Relaxed structures from a DFT study of S on As's site at the As core of the Lomer edge dislocation in GaAs (F-43m)

They can include metastable forms and reference structures, such as a clean host or a free molecule. Learned potentials proposed many of the starting structures, and made any amorphous part.

The defect in the dipole's cell (As279Ga280S, charge +1), relaxed in r2SCAN:
560
Lattice="19.9079 -20.1493 -2.0116 19.9108 20.1493 1.9971 0 0 16.0337" pbc="T T T"
Ga 19.917 -18.008 -0.007
As 22.016 -16.568 -0.008
As 18.033 -16.496 -0.008
Ga 24.429 -12.286 -0.01
Ga 20.439 -12.249 -0.008
Ga 16.543 -12.122 -0.007
Ga 12.629 -11.956 -0.006
As 26.508 -10.887 -0.011
As 18.534 -10.75 -0.007
As 22.451 -10.813 -0.009
As 10.61 -10.667 -0.004
As 14.637 -10.667 -0.006
Ga 8.633 -6.673 -0.003
Ga 12.597 -6.668 -0.005
Ga 16.496 -6.558 -0.006
Ga 20.364 -6.474 -0.008
Ga 24.374 -6.47 -0.01
Ga 28.462 -6.383 -0.011
Ga 32.58 -6.382 -0.012
As 10.613 -5.359 -0.004
As 6.727 -5.223 -0.003
As 14.503 -5.221 -0.005
As 18.354 -5.035 -0.008
As 22.316 -5.028 -0.009
As 26.354 -4.976 -0.011
As 34.692 -4.977 -0.013
As 30.521 -4.858 -0.013
Ga 9.398 -1.236 -0.004
Ga 11.833 -1.236 -0.004
Ga 5.553 -0.822 -0.001
Ga 15.679 -0.82 -0.007
Ga 1.541 -0.742 0.001
Ga 19.693 -0.741 -0.008
Ga 23.732 -0.699 -0.009
Ga 37.321 -0.684 -0.002
Ga 27.824 -0.62 -0.009
Ga 33.23 -0.64 -0.008
As 19.55 -19.403 1.999
Ga 18.3 -15.099 2.008
Ga 22.256 -15.146 1.995
As 20.328 -13.674 1.996
As 24.341 -13.74 1.994
As 16.48 -13.528 1.979
Ga 18.528 -9.356 1.999
Ga 22.452 -9.367 1.995
Ga 26.497 -9.397 1.994
Ga 10.615 -9.326 2.002
Ga 14.625 -9.321 2
As 8.605 -8.015 2.002
As 12.622 -8.011 1.999
As 16.578 -7.928 1.998
As 20.469 -7.899 1.996
As 24.461 -7.93 1.994
As 28.508 -7.878 1.993
Ga 10.615 -4.027 2
Ga 6.846 -3.862 2.001
Ga 14.386 -3.859 1.999
Ga 18.159 -3.622 1.997
Ga 22.127 -3.595 1.995
Ga 26.215 -3.522 1.994
Ga 34.83 -3.527 1.992
Ga 30.508 -3.372 1.993
As 8.791 -2.51 2
As 12.439 -2.511 2
As 5.121 -2.214 2.003
As 16.11 -2.212 1.997
As 20.049 -2.147 1.997
As 24.058 -2.118 1.995
As 36.988 -2.114 1.99
As 28.222 -2.024 1.993
As 32.822 -2.034 1.993
Ga 8.176 1.909 2.002
Ga 13.051 1.91 1.998
Ga 4.037 2.096 2.004
Ga 17.183 2.098 1.997
Ga 21.199 2.146 1.996
Ga 25.142 2.207 1.995
Ga 35.906 2.21 1.989
Ga 28.818 2.692 1.995
Ga 32.251 2.684 1.99
As 10.612 3.106 2
As 6.227 3.465 2.002
As 14.994 3.467 1.998
As 19.103 3.583 1.997
As 23.078 3.636 1.996
As 26.788 3.933 1.994
S 34.247 3.928 1.991
As 30.551 4.303 1.993
Ga 8.598 7.716 2.001
Ga 12.633 7.716 1.999
Ga 16.71 7.864 1.998
Ga 20.702 7.899 1.996
Ga 24.594 8.009 1.995
Ga 28.507 8.175 1.993
As 10.615 9.241 2
As 14.63 9.264 1.999
As 18.688 9.337 1.998
As 22.608 9.398 1.995
As 26.501 9.473 1.994
Ga 24.644 13.588 1.995
Ga 16.766 13.679 1.999
Ga 20.774 13.677 1.997
As 18.821 15.126 1.998
As 22.786 15.114 1.996
Ga 19.959 -18.005 4.005
As 22.046 -16.566 4.001
As 18.08 -16.512 4.007
Ga 24.429 -12.286 3.998
Ga 20.439 -12.25 4.002
Ga 16.534 -12.145 4.003
Ga 12.639 -11.982 4.005
As 26.508 -10.887 3.998
As 18.524 -10.762 3.996
As 22.45 -10.814 3.998
As 10.619 -10.682 3.998
As 14.637 -10.676 3.999
Ga 8.633 -6.673 4.006
Ga 12.597 -6.669 4.004
Ga 16.496 -6.559 4.003
Ga 20.365 -6.474 4
Ga 24.374 -6.47 3.998
Ga 28.463 -6.383 3.998
Ga 32.58 -6.382 3.996
As 10.614 -5.359 4.004
As 6.727 -5.223 4.005
As 14.503 -5.221 4.003
As 18.354 -5.035 4.001
As 22.316 -5.028 4
As 26.354 -4.976 3.998
As 34.692 -4.977 3.997
As 30.521 -4.858 3.998
Ga 9.398 -1.236 4.004
Ga 11.833 -1.236 4.005
Ga 5.554 -0.823 4.007
Ga 15.679 -0.82 4.002
Ga 1.542 -0.742 4.006
Ga 19.693 -0.742 4.001
Ga 23.731 -0.699 4
Ga 37.321 -0.684 3.983
Ga 27.824 -0.621 3.996
Ga 33.229 -0.639 3.993
As 7.748 0.53 4.007
As 13.482 0.53 4.003
As 3.674 0.694 4.009
As 17.557 0.695 4.001
As 21.591 0.745 4
As 25.631 0.818 4.001
As 35.409 0.84 3.993
As 29.301 1.348 3.993
As 31.797 1.348 4.006
Ga 10.615 4.631 4.004
Ga 6.399 4.907 4.005
Ga 14.831 4.909 4.002
Ga 18.885 5.007 4.001
Ga 22.85 5.052 4
Ga 26.675 5.305 3.999
Ga 34.369 5.328 4.026
Ga 30.511 5.581 4.013
As 8.578 6.211 4.004
As 12.65 6.212 4.003
As 16.795 6.411 4.002
As 20.814 6.476 4.001
As 24.663 6.631 3.998
As 28.508 6.841 3.998
As 32.525 6.832 3.978
Ga 10.615 10.744 4.004
Ga 14.642 10.753 4.003
Ga 18.688 10.782 4.002
Ga 22.61 10.792 4
Ga 26.513 10.819 3.999
As 16.677 12.22 4.003
As 24.562 12.219 3.999
As 12.629 12.272 4.004
As 20.669 12.253 4.001
Ga 22.984 16.525 4.001
Ga 19.014 16.557 4.002
As 21.093 18.003 4.001
As 19.557 -19.404 6.007
Ga 18.298 -15.092 6.01
Ga 22.262 -15.142 6.005
As 20.332 -13.672 6.005
As 24.347 -13.738 6.003
As 16.479 -13.52 6.007
Ga 18.525 -9.363 6.002
Ga 22.452 -9.367 6.003
Ga 26.497 -9.397 6.002
Ga 10.619 -9.335 6.005
Ga 14.625 -9.328 6.007
As 8.609 -8.021 6.007
As 12.623 -8.015 6.006
As 16.577 -7.933 6.005
As 20.466 -7.903 6.002
As 24.461 -7.93 6.002
As 28.509 -7.878 6.002
Ga 10.615 -4.028 6.009
Ga 6.847 -3.863 6.01
Ga 14.386 -3.861 6.008
Ga 18.159 -3.623 6.005
Ga 22.127 -3.597 6.004
Ga 26.215 -3.521 6.001
Ga 34.83 -3.52 5.998
Ga 30.512 -3.365 6.001
As 8.791 -2.51 6.008
As 12.439 -2.512 6.009
As 5.121 -2.214 6.011
As 16.11 -2.212 6.006
As 20.048 -2.148 6.005
As 24.057 -2.118 6.004
As 36.984 -2.102 5.991
As 28.22 -2.022 6.002
As 32.824 -2.025 6.001
Ga 8.185 1.91 6.01
Ga 13.051 1.91 6.007
Ga 4.057 2.096 6.013
Ga 17.18 2.099 6.005
Ga 21.192 2.145 6.004
Ga 25.128 2.205 6.005
Ga 35.941 2.203 6.008
Ga 28.792 2.68 6.001
Ga 32.255 2.682 6.018
As 10.616 3.106 6.008
As 6.24 3.466 6.01
As 14.993 3.467 6.007
As 19.099 3.584 6.005
As 23.069 3.637 6.005
As 26.77 3.932 6.002
As 34.285 3.918 5.994
As 30.525 4.278 6.009
Ga 8.598 7.716 6.009
Ga 12.633 7.716 6.008
Ga 16.711 7.865 6.006
Ga 20.702 7.9 6.005
Ga 24.595 8.009 6.003
Ga 28.508 8.174 6.004
As 10.615 9.241 6.008
As 14.63 9.264 6.007
As 18.688 9.337 6.006
As 22.609 9.397 6.003
As 26.501 9.473 6.002
Ga 24.644 13.587 6.003
Ga 16.766 13.679 6.007
Ga 20.774 13.676 6.005
As 18.821 15.126 6.005
As 22.786 15.114 6.004
Ga 19.957 -18.003 8.009
As 22.047 -16.566 8.008
As 18.078 -16.512 8.009
Ga 24.432 -12.284 8.007
Ga 20.442 -12.247 8.009
Ga 16.545 -12.136 8.01
Ga 12.631 -11.973 8.011
As 26.51 -10.885 8.007
As 18.532 -10.754 8.01
As 22.454 -10.812 8.007
As 10.614 -10.674 8.012
As 14.638 -10.676 8.011
Ga 8.636 -6.679 8.013
Ga 12.597 -6.673 8.011
Ga 16.496 -6.563 8.01
Ga 20.362 -6.479 8.008
Ga 24.374 -6.47 8.006
Ga 28.463 -6.381 8.006
Ga 32.581 -6.379 8.004
As 10.614 -5.362 8.012
As 6.73 -5.227 8.013
As 14.502 -5.224 8.011
As 18.353 -5.038 8.009
As 22.314 -5.031 8.008
As 26.354 -4.976 8.006
As 34.693 -4.973 8.003
As 30.522 -4.856 8.006
Ga 9.399 -1.237 8.012
Ga 11.833 -1.236 8.013
Ga 5.557 -0.822 8.015
Ga 15.677 -0.82 8.01
Ga 1.546 -0.742 8.017
Ga 19.69 -0.742 8.009
Ga 23.724 -0.699 8.008
Ga 37.328 -0.696 8.004
Ga 27.811 -0.623 8.007
Ga 33.233 -0.625 8.005
As 7.75 0.53 8.014
As 13.482 0.53 8.011
As 3.679 0.694 8.017
As 17.554 0.695 8.009
As 21.585 0.745 8.009
As 25.62 0.817 8.009
As 35.431 0.819 8.005
As 29.277 1.343 8.006
As 31.765 1.338 8.01
Ga 10.617 4.632 8.013
Ga 6.404 4.909 8.014
Ga 14.831 4.909 8.011
Ga 18.884 5.008 8.01
Ga 22.849 5.054 8.009
Ga 26.676 5.306 8.007
Ga 34.374 5.315 8.004
Ga 30.52 5.583 8.011
As 8.581 6.212 8.013
As 12.651 6.213 8.012
As 16.795 6.412 8.011
As 20.813 6.477 8.009
As 24.663 6.632 8.007
As 28.511 6.839 8.007
As 32.534 6.836 8.005
Ga 10.615 10.744 8.013
Ga 14.642 10.754 8.012
Ga 18.688 10.782 8.01
Ga 22.611 10.791 8.008
Ga 26.514 10.818 8.007
As 16.678 12.221 8.011
As 24.563 12.218 8.007
As 12.629 12.273 8.012
As 20.67 12.253 8.009
Ga 22.983 16.526 8.008
Ga 19.009 16.564 8.004
As 21.093 18.005 8.008
As 19.557 -19.404 10.012
Ga 18.298 -15.092 10.008
Ga 22.262 -15.142 10.011
As 20.332 -13.672 10.012
As 24.347 -13.738 10.011
As 16.479 -13.52 10.014
Ga 18.525 -9.363 10.017
Ga 22.452 -9.367 10.012
Ga 26.497 -9.396 10.011
Ga 10.619 -9.335 10.02
Ga 14.625 -9.328 10.014
As 8.609 -8.021 10.02
As 12.622 -8.015 10.017
As 16.577 -7.932 10.016
As 20.466 -7.903 10.015
As 24.462 -7.93 10.011
As 28.509 -7.877 10.01
Ga 10.615 -4.028 10.016
Ga 6.847 -3.864 10.016
Ga 14.386 -3.861 10.015
Ga 18.158 -3.623 10.013
Ga 22.126 -3.597 10.011
Ga 26.215 -3.522 10.01
Ga 34.832 -3.521 10.009
Ga 30.517 -3.363 10.01
As 8.791 -2.51 10.016
As 12.439 -2.512 10.017
As 5.123 -2.214 10.019
As 16.11 -2.213 10.014
As 20.047 -2.148 10.013
As 24.055 -2.119 10.011
As 36.992 -2.115 10.007
As 28.218 -2.025 10.01
As 32.827 -2.025 10.009
Ga 8.186 1.91 10.018
Ga 13.05 1.91 10.015
Ga 4.059 2.097 10.02
Ga 17.179 2.099 10.013
Ga 21.189 2.146 10.013
Ga 25.124 2.206 10.012
Ga 35.93 2.21 10.007
Ga 28.787 2.683 10.01
Ga 32.257 2.683 10.008
As 10.616 3.107 10.017
As 6.241 3.467 10.018
As 14.993 3.467 10.015
As 19.097 3.584 10.014
As 23.066 3.637 10.013
As 26.766 3.933 10.011
As 34.282 3.931 10.008
As 30.523 4.277 10.01
Ga 8.6 7.716 10.018
Ga 12.634 7.717 10.016
Ga 16.711 7.865 10.015
Ga 20.702 7.901 10.014
Ga 24.594 8.01 10.012
Ga 28.507 8.175 10.01
As 10.616 9.242 10.017
As 14.63 9.265 10.016
As 18.688 9.338 10.015
As 22.608 9.398 10.013
As 26.5 9.473 10.011
Ga 24.645 13.588 10.011
Ga 16.766 13.682 10.014
Ga 20.772 13.679 10.011
As 18.82 15.131 10.01
As 22.786 15.115 10.012
Ga 19.958 -18.005 12.013
As 22.046 -16.567 12.015
As 18.08 -16.512 12.011
Ga 24.429 -12.286 12.016
Ga 20.439 -12.249 12.015
Ga 16.534 -12.145 12.018
Ga 12.638 -11.982 12.018
As 26.508 -10.886 12.015
As 18.525 -10.762 12.024
As 22.451 -10.813 12.016
As 10.619 -10.682 12.027
As 14.636 -10.676 12.022
Ga 8.633 -6.673 12.021
Ga 12.597 -6.669 12.019
Ga 16.496 -6.559 12.018
Ga 20.365 -6.474 12.016
Ga 24.374 -6.469 12.016
Ga 28.464 -6.381 12.014
Ga 32.581 -6.379 12.014
As 10.613 -5.359 12.021
As 6.727 -5.223 12.022
As 14.503 -5.221 12.02
As 18.354 -5.035 12.017
As 22.316 -5.027 12.017
As 26.354 -4.975 12.015
As 34.693 -4.973 12.014
As 30.522 -4.855 12.014
Ga 9.399 -1.237 12.02
Ga 11.833 -1.237 12.021
Ga 5.557 -0.823 12.023
Ga 15.677 -0.82 12.018
Ga 1.546 -0.742 12.024
Ga 19.69 -0.742 12.017
Ga 23.723 -0.7 12.015
Ga 37.329 -0.697 12.011
Ga 27.811 -0.623 12.014
Ga 33.234 -0.625 12.013
As 7.75 0.53 12.022
As 13.482 0.53 12.019
As 3.679 0.694 12.024
As 17.554 0.695 12.017
As 21.585 0.745 12.016
As 25.62 0.816 12.016
As 35.431 0.819 12.008
As 29.277 1.342 12.014
As 31.765 1.338 12.007
Ga 10.617 4.632 12.021
Ga 6.404 4.909 12.023
Ga 14.831 4.909 12.019
Ga 18.884 5.008 12.018
Ga 22.849 5.053 12.017
Ga 26.676 5.306 12.015
Ga 34.374 5.314 12.012
Ga 30.52 5.583 12.008
As 8.581 6.212 12.022
As 12.651 6.212 12.021
As 16.795 6.412 12.019
As 20.813 6.477 12.018
As 24.663 6.631 12.016
As 28.511 6.839 12.014
As 32.534 6.835 12.012
Ga 10.616 10.746 12.021
Ga 14.642 10.755 12.02
Ga 18.688 10.784 12.019
Ga 22.609 10.794 12.017
Ga 26.513 10.819 12.015
As 16.678 12.223 12.02
As 24.562 12.22 12.016
As 12.629 12.274 12.021
As 20.668 12.257 12.018
Ga 22.985 16.525 12.017
Ga 19.015 16.556 12.019
As 21.095 18.003 12.017
As 19.55 -19.402 14.019
Ga 18.3 -15.099 14.01
Ga 22.256 -15.146 14.021
As 20.328 -13.673 14.021
As 24.341 -13.74 14.021
As 16.48 -13.528 14.042
Ga 18.528 -9.356 14.021
Ga 22.452 -9.367 14.02
Ga 26.497 -9.397 14.019
Ga 10.615 -9.326 14.023
Ga 14.625 -9.321 14.021
As 8.605 -8.015 14.025
As 12.622 -8.011 14.024
As 16.578 -7.928 14.023
As 20.469 -7.899 14.021
As 24.461 -7.93 14.02
As 28.509 -7.878 14.018
Ga 10.615 -4.027 14.025
Ga 6.846 -3.862 14.026
Ga 14.386 -3.86 14.024
Ga 18.159 -3.622 14.022
Ga 22.127 -3.596 14.021
Ga 26.216 -3.521 14.02
Ga 34.83 -3.52 14.019
Ga 30.513 -3.365 14.018
As 8.791 -2.509 14.025
As 12.439 -2.511 14.025
As 5.121 -2.213 14.028
As 16.11 -2.212 14.022
As 20.048 -2.147 14.021
As 24.057 -2.118 14.02
As 36.984 -2.102 14.024
As 28.221 -2.022 14.019
As 32.824 -2.025 14.016
Ga 8.185 1.91 14.027
Ga 13.051 1.91 14.023
Ga 4.057 2.096 14.028
Ga 17.18 2.098 14.022
Ga 21.192 2.145 14.021
Ga 25.128 2.205 14.02
Ga 35.94 2.203 14.004
Ga 28.792 2.679 14.019
Ga 32.256 2.683 13.997
As 10.616 3.106 14.025
As 6.24 3.466 14.027
As 14.993 3.467 14.024
As 19.098 3.584 14.022
As 23.069 3.637 14.021
As 26.77 3.931 14.02
As 34.285 3.919 14.023
As 30.525 4.278 14.01
Ga 8.598 7.716 14.026
Ga 12.633 7.717 14.025
Ga 16.711 7.865 14.023
Ga 20.702 7.9 14.022
Ga 24.594 8.01 14.02
Ga 28.507 8.175 14.016
As 10.615 9.241 14.025
As 14.63 9.265 14.024
As 18.688 9.338 14.023
As 22.608 9.399 14.02
As 26.501 9.473 14.02
Ga 24.644 13.588 14.02
Ga 16.766 13.682 14.025
Ga 20.772 13.68 14.024
As 18.82 15.131 14.027
As 22.786 15.115 14.022
As 7.747 0.53 16.031
As 13.482 0.53 16.028
As 3.674 0.694 16.032
As 17.557 0.695 16.026
As 21.591 0.745 16.025
As 25.631 0.818 16.024
As 35.408 0.84 16.02
As 29.301 1.348 16.028
As 31.797 1.347 16.008
Ga 10.615 4.631 16.03
Ga 6.399 4.907 16.032
Ga 14.831 4.909 16.028
Ga 18.885 5.007 16.027
Ga 22.85 5.052 16.026
Ga 26.675 5.305 16.023
Ga 34.37 5.328 15.991
Ga 30.51 5.581 16.006
As 8.578 6.211 16.03
As 12.65 6.212 16.029
As 16.795 6.411 16.027
As 20.814 6.476 16.026
As 24.663 6.631 16.024
As 28.508 6.841 16.022
As 32.526 6.831 16.039
Ga 10.615 10.745 16.029
Ga 14.642 10.754 16.028
Ga 18.688 10.782 16.027
Ga 22.61 10.792 16.025
Ga 26.513 10.819 16.024
As 16.677 12.221 16.028
As 24.562 12.219 16.024
As 12.629 12.273 16.029
As 20.669 12.253 16.026
Ga 22.982 16.527 16.027
Ga 19.009 16.564 16.033
As 21.093 18.005 16.027
